Relaxed structures from a DFT study of these cases:
- HfCl4 adsorbed on a full inhibitor layer of butylamine (bound by BuNH2 → C4H10N* + ½ H2; 6.1 per nm²) on bare Cu(111)
- the reaction HfCl4 → HfCl3* + Cl* at a full inhibitor layer of butylamine (bound by BuNH2 → C4H10N* + ½ H2; 6.1 per nm²) on bare Cu(111)
- the reaction [C4H10N]* + HfCl4 → Cl* + [C4H10N]HfCl3 at a full inhibitor layer of butylamine (bound by BuNH2 → C4H10N* + ½ H2; 6.1 per nm²) on bare Cu(111)
- HfCl4 adsorbed on a full inhibitor layer of butylamine (bound by BuNH2 → C4H10N* + ½ H2; 6.1 per nm²), less one molecule per cell, on bare Cu(111)
- the reaction [C4H10N]* + HfCl4 → Cl* + [C4H10N]HfCl3 at a full inhibitor layer of butylamine (bound by BuNH2 → C4H10N* + ½ H2; 6.1 per nm²), less one molecule per cell, on bare Cu(111)

They can include metastable forms and reference structures, such as a clean host or a free molecule. Learned potentials proposed many of the starting structures, and made any amorphous part.

A slab (C36Cl4Cu108H90HfN9), relaxed in r2SCAN+rVV10 with the first 54 atoms held:
248
Lattice="13.0813 0 0 -6.5407 11.3288 0 0 0 32.5" pbc="T T F"
Cu 2.907 0 6
Cu 7.267 0 6
Cu 11.628 0 6
Cu 0.727 1.259 6
Cu 5.087 1.259 6
Cu 9.448 1.259 6
Cu -1.454 2.518 6
Cu 2.907 2.518 6
Cu 7.267 2.518 6
Cu 0.727 3.776 6
Cu 5.087 3.776 6
Cu 9.448 3.776 6
Cu -1.454 5.035 6
Cu 2.907 5.035 6
Cu 7.267 5.035 6
Cu -3.634 6.294 6
Cu 0.727 6.294 6
Cu 5.087 6.294 6
Cu -1.454 7.553 6
Cu 2.907 7.553 6
Cu 7.267 7.553 6
Cu -3.634 8.811 6
Cu 0.727 8.811 6
Cu 5.087 8.811 6
Cu -5.814 10.07 6
Cu -1.453 10.07 6
Cu 2.907 10.07 6
Cu 1.454 0 8.056
Cu 5.814 0 8.056
Cu 10.174 0 8.056
Cu -0.727 1.259 8.056
Cu 3.634 1.259 8.056
Cu 7.994 1.259 8.056
Cu 1.454 2.518 8.056
Cu 5.814 2.518 8.056
Cu 10.174 2.518 8.056
Cu -0.727 3.776 8.056
Cu 3.634 3.776 8.056
Cu 7.994 3.776 8.056
Cu -2.907 5.035 8.056
Cu 1.454 5.035 8.056
Cu 5.814 5.035 8.056
Cu -0.727 6.294 8.056
Cu 3.634 6.294 8.056
Cu 7.994 6.294 8.056
Cu -2.907 7.553 8.056
Cu 1.454 7.553 8.056
Cu 5.814 7.553 8.056
Cu -5.087 8.811 8.056
Cu -0.727 8.811 8.056
Cu 3.634 8.811 8.056
Cu -2.907 10.07 8.056
Cu 1.454 10.07 8.056
Cu 5.814 10.07 8.056
Cu 4.332 0.021 10.123
Cu 8.692 0.02 10.123
Cu 13.053 0.02 10.123
Cu 2.167 1.236 10.076
Cu 6.527 1.236 10.076
Cu 10.887 1.235 10.075
Cu 0.031 2.503 10.12
Cu 4.392 2.504 10.122
Cu 8.752 2.503 10.122
Cu 2.153 3.797 10.121
Cu 6.513 3.797 10.123
Cu 10.872 3.796 10.12
Cu -0.013 5.013 10.073
Cu 4.348 5.013 10.076
Cu 8.708 5.012 10.076
Cu -2.15 6.281 10.12
Cu 2.212 6.28 10.122
Cu 6.572 6.28 10.122
Cu -0.029 7.574 10.122
Cu 4.332 7.573 10.123
Cu 8.692 7.574 10.122
Cu -2.194 8.789 10.076
Cu 2.167 8.789 10.076
Cu 6.527 8.789 10.076
Cu -4.329 10.057 10.122
Cu 0.031 10.056 10.122
Cu 4.392 10.056 10.122
Cu 2.899 2.503 11.997
Cu 7.259 2.504 11.998
Cu 11.619 2.502 11.995
Cu 0.719 6.28 11.995
Cu 5.079 6.28 11.998
Cu 9.438 6.281 11.997
Cu -1.462 10.057 11.997
Cu 2.899 10.056 11.998
Cu 7.259 10.056 11.998
Cu 2.92 0.013 12.24
Cu 7.28 0.013 12.24
Cu 11.64 0.012 12.241
Cu 0.731 1.276 12.24
Cu 5.092 1.278 12.24
Cu 9.452 1.278 12.24
Cu 0.741 3.787 12.231
Cu 5.101 3.789 12.24
Cu 9.46 3.789 12.239
Cu -1.452 5.055 12.229
Cu 2.912 5.054 12.24
Cu 7.272 5.054 12.241
Cu -1.441 7.566 12.239
Cu 2.92 7.565 12.241
Cu 7.28 7.565 12.241
Cu -3.63 8.831 12.239
Cu 0.731 8.831 12.239
Cu 5.092 8.83 12.241
N 1.789 0.579 13.784
N 6.148 0.579 13.784
N 10.508 0.579 13.784
N -0.398 4.351 13.767
N 3.969 4.357 13.784
N 8.329 4.355 13.784
N -2.573 8.133 13.782
N 1.788 8.135 13.783
N 6.149 8.132 13.784
H -0.871 3.548 14.168
H 3.501 3.551 14.183
H 7.858 3.55 14.183
H -3.044 7.328 14.18
H 1.315 7.331 14.18
H 5.678 7.328 14.184
H -5.221 11.103 14.184
H -0.864 11.103 14.182
H 3.494 11.105 14.183
H 3.361 1.53 14.841
H 7.721 1.525 14.845
H 12.081 1.53 14.839
H 1.824 2.413 14.847
H 6.187 2.412 14.85
H 1.175 5.305 14.818
H 5.543 5.303 14.845
H 9.905 5.301 14.839
H -0.363 6.184 14.831
H -1 9.079 14.842
H 3.36 9.082 14.844
H 7.724 9.081 14.839
C 2.267 1.405 14.904
C 6.627 1.403 14.906
C 10.988 1.403 14.905
H 10.543 2.411 14.852
C 0.082 5.177 14.883
C 4.449 5.18 14.906
C 8.812 5.177 14.905
H 4.008 6.189 14.85
H 8.37 6.186 14.852
C -2.093 8.956 14.904
C 2.266 8.957 14.906
C 6.631 8.956 14.905
H -2.535 9.964 14.851
H 1.823 9.965 14.854
H 6.187 9.964 14.852
C 1.91 0.775 16.242
C 6.266 0.772 16.242
C 10.636 0.77 16.242
C -0.269 4.544 16.219
C 4.088 4.549 16.242
C 8.457 4.545 16.242
C -2.451 8.321 16.239
C 1.909 8.319 16.24
C 6.278 8.323 16.242
H 0.821 0.634 16.28
H 5.176 0.642 16.283
H 9.546 0.635 16.288
H 0.166 3.536 16.252
H 4.521 3.539 16.278
H 8.883 3.532 16.271
H -1.358 4.407 16.265
H 2.999 4.412 16.278
H 7.367 4.417 16.289
H -2.026 7.308 16.267
H 2.34 7.309 16.267
H 6.709 7.313 16.274
H -3.541 8.192 16.283
H 0.819 8.185 16.28
H 5.188 8.188 16.287
H -4.192 11.097 16.282
H 0.153 11.089 16.276
H 4.528 11.089 16.275
H -0.894 1.698 17.408
H 3.449 1.716 17.415
H 7.818 1.691 17.413
H 1.933 2.584 17.405
H 6.31 2.573 17.418
H 10.674 2.572 17.417
C 0.196 5.341 17.427
H -3.064 5.458 17.407
H 1.281 5.485 17.374
H 5.629 5.475 17.423
H -0.24 6.345 17.394
H 8.512 6.344 17.42
H 4.118 6.352 17.414
H -5.252 9.248 17.41
H -0.894 9.236 17.408
H 3.457 9.238 17.417
H -2.405 10.113 17.43
H 1.944 10.111 17.431
H 6.317 10.123 17.419
C 2.362 1.576 17.455
C 6.731 1.562 17.458
C 11.101 1.563 17.456
C 4.542 5.342 17.459
C 8.93 5.331 17.456
C -1.981 9.103 17.458
C 2.37 9.102 17.461
C 6.743 9.114 17.457
C -0.162 4.669 18.743
C 1.978 0.921 18.775
C 6.347 0.898 18.774
C 10.725 0.898 18.774
H 0.292 3.677 18.823
C 4.151 4.682 18.775
C 8.551 4.668 18.774
H -1.925 7.42 18.831
H 2.43 7.422 18.838
C -2.353 8.425 18.771
C 1.993 8.422 18.771
C 6.365 8.448 18.774
H 0.893 0.8 18.856
H 5.262 0.79 18.859
H 9.64 0.787 18.864
H 4.595 3.686 18.864
H 8.983 3.666 18.851
H -1.244 4.55 18.854
H 3.066 4.563 18.852
H 7.466 4.563 18.865
H 6.803 7.449 18.851
H -3.438 8.321 18.869
H 0.908 8.309 18.86
H 5.28 8.336 18.863
H 0.24 11.226 18.852
H 4.622 11.227 18.85
H -4.117 11.255 18.866
H 2.309 1.516 19.629
H 6.694 1.48 19.631
H 11.074 1.481 19.63
H 8.904 5.249 19.63
H 0.199 5.273 19.582
H 4.48 5.273 19.633
H -1.993 8.992 19.632
H 2.339 8.993 19.636
H 6.711 9.031 19.63
Cl 0.021 2.771 21.799
Cl -1.919 6.051 21.766
Cl 1.885 6.095 21.783
Hf -0.008 4.975 22.48
Cl -0.015 4.992 24.779

A slab (C36Cl4Cu108H90HfN9), relaxed in r2SCAN+rVV10 with the first 54 atoms held:
248
Lattice="13.0813 0 0 -6.5407 11.3288 0 0 0 32.5" pbc="T T F"
Cu 2.907 0 6
Cu 7.267 0 6
Cu 11.628 0 6
Cu 0.727 1.259 6
Cu 5.087 1.259 6
Cu 9.448 1.259 6
Cu -1.454 2.518 6
Cu 2.907 2.518 6
Cu 7.267 2.518 6
Cu 0.727 3.776 6
Cu 5.087 3.776 6
Cu 9.448 3.776 6
Cu -1.454 5.035 6
Cu 2.907 5.035 6
Cu 7.267 5.035 6
Cu -3.634 6.294 6
Cu 0.727 6.294 6
Cu 5.087 6.294 6
Cu -1.454 7.553 6
Cu 2.907 7.553 6
Cu 7.267 7.553 6
Cu -3.634 8.811 6
Cu 0.727 8.811 6
Cu 5.087 8.811 6
Cu -5.814 10.07 6
Cu -1.453 10.07 6
Cu 2.907 10.07 6
Cu 1.454 0 8.056
Cu 5.814 0 8.056
Cu 10.174 0 8.056
Cu -0.727 1.259 8.056
Cu 3.634 1.259 8.056
Cu 7.994 1.259 8.056
Cu 1.454 2.518 8.056
Cu 5.814 2.518 8.056
Cu 10.174 2.518 8.056
Cu -0.727 3.776 8.056
Cu 3.634 3.776 8.056
Cu 7.994 3.776 8.056
Cu -2.907 5.035 8.056
Cu 1.454 5.035 8.056
Cu 5.814 5.035 8.056
Cu -0.727 6.294 8.056
Cu 3.634 6.294 8.056
Cu 7.994 6.294 8.056
Cu -2.907 7.553 8.056
Cu 1.454 7.553 8.056
Cu 5.814 7.553 8.056
Cu -5.087 8.811 8.056
Cu -0.727 8.811 8.056
Cu 3.634 8.811 8.056
Cu -2.907 10.07 8.056
Cu 1.454 10.07 8.056
Cu 5.814 10.07 8.056
Cu 4.332 0.02 10.12
Cu 8.693 0.02 10.119
Cu 13.053 0.02 10.12
Cu 2.167 1.235 10.073
Cu 6.527 1.235 10.073
Cu 10.888 1.235 10.073
Cu 0.032 2.503 10.118
Cu 4.393 2.502 10.121
Cu 8.752 2.502 10.119
Cu 2.153 3.796 10.118
Cu 6.512 3.796 10.12
Cu 10.873 3.796 10.118
Cu -0.013 5.012 10.072
Cu 4.348 5.011 10.073
Cu 8.707 5.011 10.073
Cu -2.15 6.279 10.118
Cu 2.213 6.28 10.119
Cu 6.573 6.278 10.121
Cu -0.028 7.573 10.119
Cu 4.333 7.572 10.12
Cu 8.691 7.572 10.12
Cu -2.194 8.788 10.072
Cu 2.167 8.788 10.074
Cu 6.527 8.787 10.074
Cu -4.329 10.055 10.12
Cu 0.031 10.055 10.119
Cu 4.392 10.056 10.12
Cu 2.9 2.502 11.992
Cu 7.258 2.502 11.992
Cu 11.621 2.505 11.992
Cu 0.721 6.282 11.991
Cu 5.08 6.279 11.993
Cu 9.437 6.279 11.991
Cu -1.463 10.055 11.992
Cu 2.9 10.058 11.993
Cu 7.26 10.055 11.993
Cu 2.92 0.011 12.242
Cu 7.281 0.011 12.237
Cu 11.643 0.014 12.242
Cu 0.73 1.277 12.238
Cu 5.09 1.275 12.243
Cu 9.452 1.277 12.239
Cu 0.742 3.788 12.235
Cu 5.1 3.786 12.244
Cu 9.464 3.789 12.234
Cu 7.269 5.049 12.242
Cu -1.449 5.056 12.236
Cu 2.911 5.055 12.235
Cu -1.438 7.565 12.235
Cu 2.923 7.568 12.239
Cu 7.278 7.561 12.244
Cu -3.633 8.827 12.238
Cu 0.731 8.829 12.241
Cu 5.092 8.833 12.239
N 1.782 0.578 13.779
N 6.147 0.567 13.779
N 10.511 0.586 13.782
N 8.329 4.343 13.776
N -0.388 4.362 13.774
N 3.962 4.355 13.779
N -2.577 8.119 13.774
N 1.794 8.139 13.782
N 6.143 8.131 13.782
H 7.879 3.523 14.168
H -0.859 3.559 14.177
H 3.485 3.552 14.175
H -3.035 7.305 14.168
H 1.339 7.326 14.181
H 5.659 7.333 14.178
H -5.227 11.099 14.176
H -0.856 11.083 14.172
H 3.507 11.107 14.184
H 12.071 1.563 14.832
H 1.818 2.415 14.835
H 6.212 2.397 14.846
H 10.521 2.422 14.843
H 1.195 5.304 14.822
H 5.512 5.344 14.83
H -0.336 6.198 14.833
H 8.394 6.179 14.828
H -1.014 9.073 14.843
H 7.714 9.087 14.833
H -2.554 9.948 14.845
H 1.847 9.982 14.825
C 2.253 1.405 14.902
C 6.633 1.38 14.905
C 10.98 1.421 14.899
H 3.348 1.521 14.854
H 7.73 1.481 14.855
C 0.101 5.187 14.889
C 4.424 5.186 14.902
C 8.805 5.16 14.904
H 9.903 5.251 14.873
H 3.951 6.182 14.86
C -2.107 8.942 14.899
C 2.27 8.967 14.902
C 6.623 8.953 14.906
H 3.366 9.07 14.861
H 6.17 9.957 14.863
C 1.874 0.783 16.238
C 6.249 0.756 16.238
C 10.639 0.79 16.241
C 4.099 4.535 16.237
C 8.39 4.549 16.234
C -0.254 4.562 16.228
C -2.468 8.305 16.232
C 6.285 8.308 16.241
C 1.874 8.359 16.239
H 9.554 0.621 16.278
H 0.783 0.661 16.268
H 5.156 0.656 16.275
H 0.161 3.545 16.256
H 4.583 3.549 16.272
H 8.775 3.521 16.279
H 3.018 4.343 16.274
H -1.345 4.446 16.28
H 7.294 4.464 16.251
H -2.021 7.302 16.272
H 2.276 7.338 16.287
H 6.726 7.303 16.263
H -3.556 8.155 16.261
H 5.197 8.163 16.293
H 0.78 8.255 16.263
H -4.246 11.098 16.28
H 0.108 11.061 16.27
H 4.563 11.125 16.287
H 7.824 1.618 17.422
H 3.42 1.704 17.418
H -0.935 1.789 17.406
H 1.911 2.585 17.411
H 6.348 2.552 17.417
H 10.599 2.601 17.401
C 0.233 5.34 17.442
H 1.323 5.445 17.394
H 9.952 5.41 17.437
H 5.586 5.552 17.413
H 4.023 6.331 17.418
H 8.476 6.345 17.414
H -0.165 6.361 17.405
H -5.245 9.238 17.405
H -0.949 9.261 17.418
H 3.429 9.251 17.429
H -2.479 10.106 17.407
H 6.319 10.103 17.427
H 1.937 10.163 17.409
C 6.732 1.527 17.459
C 2.332 1.574 17.455
C 11.066 1.611 17.45
C 4.51 5.35 17.456
C 8.859 5.32 17.46
C -2.033 9.105 17.451
C 2.338 9.144 17.458
C 6.751 9.096 17.458
H 0.853 0.806 18.847
H 5.228 0.805 18.848
C 1.939 0.914 18.771
C 6.317 0.877 18.772
C 10.713 0.943 18.773
H 0.24 3.669 18.831
H 4.669 3.689 18.847
H -1.252 4.604 18.842
H 7.335 4.577 18.816
C -0.164 4.683 18.756
C 4.17 4.66 18.771
C 8.424 4.668 18.766
H -1.952 7.444 18.845
H -3.499 8.292 18.832
C -2.416 8.433 18.762
H 0.831 8.403 18.838
C 6.385 8.424 18.776
C 1.92 8.494 18.771
H 9.634 0.781 18.858
H 8.841 3.661 18.864
H 3.094 4.479 18.854
H 6.834 7.429 18.85
H 2.335 7.485 18.862
H 5.302 8.302 18.868
H -4.168 11.242 18.855
H 0.177 11.191 18.855
H 4.657 11.295 18.864
H 6.675 1.448 19.632
H 2.278 1.499 19.629
H 11.026 1.553 19.624
H 8.748 5.249 19.631
H 0.201 5.251 19.615
H 4.475 5.261 19.629
H -2.1 9.024 19.624
H 6.731 9.009 19.632
H 2.259 9.074 19.632
Cl -2.199 4.119 21.784
Cl -4.05 7.392 21.845
Cl -0.271 7.366 21.778
Hf -2.155 6.289 22.555
Cl -2.113 6.27 24.856

A slab (C36Cu108H90N9), relaxed in r2SCAN+rVV10 with the first 54 atoms held:
243
Lattice="13.0813 0 0 -6.5407 11.3288 0 0 0 27.5" pbc="T T F"
Cu 2.907 0 6
Cu 7.267 0 6
Cu 11.628 0 6
Cu 0.727 1.259 6
Cu 5.087 1.259 6
Cu 9.448 1.259 6
Cu -1.454 2.518 6
Cu 2.907 2.518 6
Cu 7.267 2.518 6
Cu 0.727 3.776 6
Cu 5.087 3.776 6
Cu 9.448 3.776 6
Cu -1.454 5.035 6
Cu 2.907 5.035 6
Cu 7.267 5.035 6
Cu -3.634 6.294 6
Cu 0.727 6.294 6
Cu 5.087 6.294 6
Cu -1.454 7.553 6
Cu 2.907 7.553 6
Cu 7.267 7.553 6
Cu -3.634 8.811 6
Cu 0.727 8.811 6
Cu 5.087 8.811 6
Cu -5.814 10.07 6
Cu -1.453 10.07 6
Cu 2.907 10.07 6
Cu 1.454 0 8.055
Cu 5.814 0 8.055
Cu 10.174 0 8.055
Cu -0.727 1.259 8.055
Cu 3.634 1.259 8.055
Cu 7.994 1.259 8.055
Cu 1.454 2.518 8.055
Cu 5.814 2.518 8.055
Cu 10.174 2.518 8.055
Cu -0.727 3.776 8.055
Cu 3.634 3.776 8.055
Cu 7.994 3.776 8.055
Cu -2.907 5.035 8.055
Cu 1.454 5.035 8.055
Cu 5.814 5.035 8.055
Cu -0.727 6.294 8.055
Cu 3.634 6.294 8.055
Cu 7.994 6.294 8.055
Cu -2.907 7.553 8.055
Cu 1.454 7.553 8.055
Cu 5.814 7.553 8.055
Cu -5.087 8.811 8.055
Cu -0.727 8.811 8.055
Cu 3.634 8.811 8.055
Cu -2.907 10.07 8.055
Cu 1.454 10.07 8.055
Cu 5.814 10.07 8.055
Cu 4.332 0.02 10.121
Cu 8.692 0.02 10.121
Cu 13.053 0.02 10.121
Cu 2.167 1.235 10.076
Cu 6.528 1.235 10.076
Cu 10.888 1.235 10.076
Cu 0.032 2.502 10.12
Cu 4.393 2.502 10.12
Cu 8.753 2.502 10.12
Cu 2.152 3.796 10.121
Cu 6.512 3.796 10.121
Cu 10.873 3.796 10.121
Cu -0.013 5.011 10.076
Cu 4.347 5.011 10.076
Cu 8.708 5.011 10.076
Cu -2.148 6.279 10.12
Cu 2.213 6.278 10.12
Cu 6.573 6.278 10.12
Cu -0.028 7.572 10.121
Cu 4.332 7.572 10.121
Cu 8.692 7.572 10.121
Cu -2.193 8.788 10.076
Cu 2.167 8.788 10.076
Cu 6.527 8.788 10.076
Cu -4.328 10.055 10.12
Cu 0.032 10.055 10.12
Cu 4.393 10.055 10.12
Cu 2.902 2.506 11.996
Cu 7.263 2.507 11.996
Cu 11.624 2.506 11.996
Cu 0.722 6.282 11.996
Cu 5.082 6.282 11.996
Cu 9.443 6.283 11.996
Cu -1.458 10.059 11.996
Cu 2.903 10.059 11.996
Cu 7.262 10.059 11.996
Cu 2.924 0.015 12.24
Cu 7.285 0.016 12.241
Cu 11.644 0.014 12.242
Cu 0.734 1.28 12.242
Cu 5.095 1.281 12.241
Cu 9.456 1.281 12.24
Cu 0.743 3.791 12.242
Cu 5.104 3.791 12.24
Cu 9.465 3.792 12.241
Cu -1.446 5.057 12.24
Cu 2.914 5.056 12.242
Cu 7.275 5.057 12.241
Cu -1.436 7.568 12.241
Cu 2.924 7.567 12.242
Cu 7.285 7.568 12.24
Cu -3.626 8.833 12.241
Cu 0.735 8.834 12.239
Cu 5.094 8.832 12.242
N 1.79 0.577 13.781
N 6.151 0.58 13.781
N 10.51 0.581 13.781
N -0.391 4.358 13.781
N 3.97 4.353 13.781
N 8.331 4.356 13.781
N -2.57 8.132 13.781
N 1.789 8.134 13.781
N 6.15 8.129 13.781
H 3.502 3.546 14.178
H -0.864 3.554 14.18
H 7.861 3.55 14.179
H -3.04 7.327 14.179
H 1.314 7.331 14.18
H 5.683 7.321 14.178
H -5.219 11.098 14.178
H -0.86 11.103 14.179
H 3.495 11.107 14.18
H 3.364 1.52 14.843
H 7.724 1.526 14.841
H 12.082 1.535 14.836
H 6.189 2.412 14.849
H 1.179 5.312 14.837
H 5.546 5.292 14.844
H 9.904 5.305 14.839
H 4.015 6.184 14.85
H -0.995 9.077 14.84
H 3.359 9.092 14.834
H 7.725 9.069 14.845
H 6.194 9.961 14.848
C 2.27 1.399 14.904
C 6.631 1.403 14.903
C 10.99 1.406 14.903
H 1.83 2.408 14.851
H 10.542 2.412 14.853
C 0.087 5.183 14.902
C 4.452 5.174 14.904
C 8.811 5.18 14.903
H -0.361 6.189 14.851
H 8.367 6.187 14.851
C -2.089 8.955 14.903
C 2.267 8.959 14.902
C 6.631 8.951 14.904
H -2.53 9.964 14.85
H 1.816 9.964 14.854
C 1.91 0.765 16.239
C 6.272 0.771 16.239
C 10.641 0.769 16.238
C -0.263 4.547 16.238
C 4.089 4.543 16.239
C 8.456 4.545 16.239
C -2.447 8.322 16.238
C 1.922 8.32 16.238
C 6.266 8.32 16.239
H 0.82 0.635 16.279
H 5.182 0.639 16.279
H 9.552 0.627 16.282
H 0.175 3.54 16.27
H 4.511 3.529 16.27
H 8.889 3.536 16.27
H -1.352 4.405 16.281
H 2.998 4.418 16.279
H 7.367 4.409 16.28
H -2.019 7.311 16.269
H 2.365 7.316 16.268
H 6.688 7.307 16.271
H -3.536 8.192 16.28
H 0.834 8.174 16.282
H 5.175 8.196 16.277
H -4.203 11.082 16.27
H 0.16 11.089 16.271
H 4.538 11.09 16.268
H -0.896 1.7 17.41
H 3.462 1.681 17.413
H 7.823 1.691 17.411
H 1.953 2.562 17.42
H 6.312 2.569 17.418
H 10.669 2.567 17.418
H 5.645 5.45 17.413
H -3.079 5.472 17.411
H 1.279 5.481 17.41
H -0.239 6.346 17.417
H 4.142 6.34 17.419
H 8.489 6.343 17.418
H -5.261 9.23 17.413
H -0.893 9.238 17.411
H 3.462 9.259 17.41
H -2.401 10.12 17.418
H 1.941 10.119 17.418
H 6.316 10.117 17.42
C 2.374 1.551 17.457
C 6.735 1.559 17.456
C 11.099 1.56 17.455
C 0.194 5.34 17.455
C 4.557 5.326 17.457
C 8.916 5.335 17.456
C -1.981 9.109 17.455
C 2.377 9.114 17.455
C 6.733 9.104 17.457
C 1.991 0.883 18.771
C 6.354 0.891 18.77
C 10.723 0.89 18.77
H 0.262 3.672 18.845
H 4.596 3.657 18.845
H 8.978 3.668 18.846
C -0.182 4.669 18.77
C 4.168 4.662 18.771
C 8.537 4.666 18.77
H -1.931 7.44 18.845
H 2.45 7.447 18.845
H 6.775 7.435 18.845
C -2.364 8.442 18.77
C 2.003 8.442 18.77
C 6.346 8.438 18.771
H -4.116 11.211 18.845
H 0.249 11.22 18.845
H 4.625 11.221 18.845
H 0.905 0.774 18.855
H 5.269 0.781 18.855
H 9.638 0.772 18.855
H -1.266 4.55 18.855
H 7.453 4.55 18.855
H 3.082 4.56 18.854
H -3.449 8.335 18.856
H 0.92 8.32 18.856
H 5.26 8.335 18.855
H 2.336 1.462 19.63
H 6.699 1.472 19.629
H 11.063 1.473 19.629
H 4.517 5.238 19.63
H 8.879 5.248 19.629
H 0.158 5.253 19.628
H -2.017 9.021 19.629
H 2.343 9.026 19.629
H 6.695 9.015 19.63
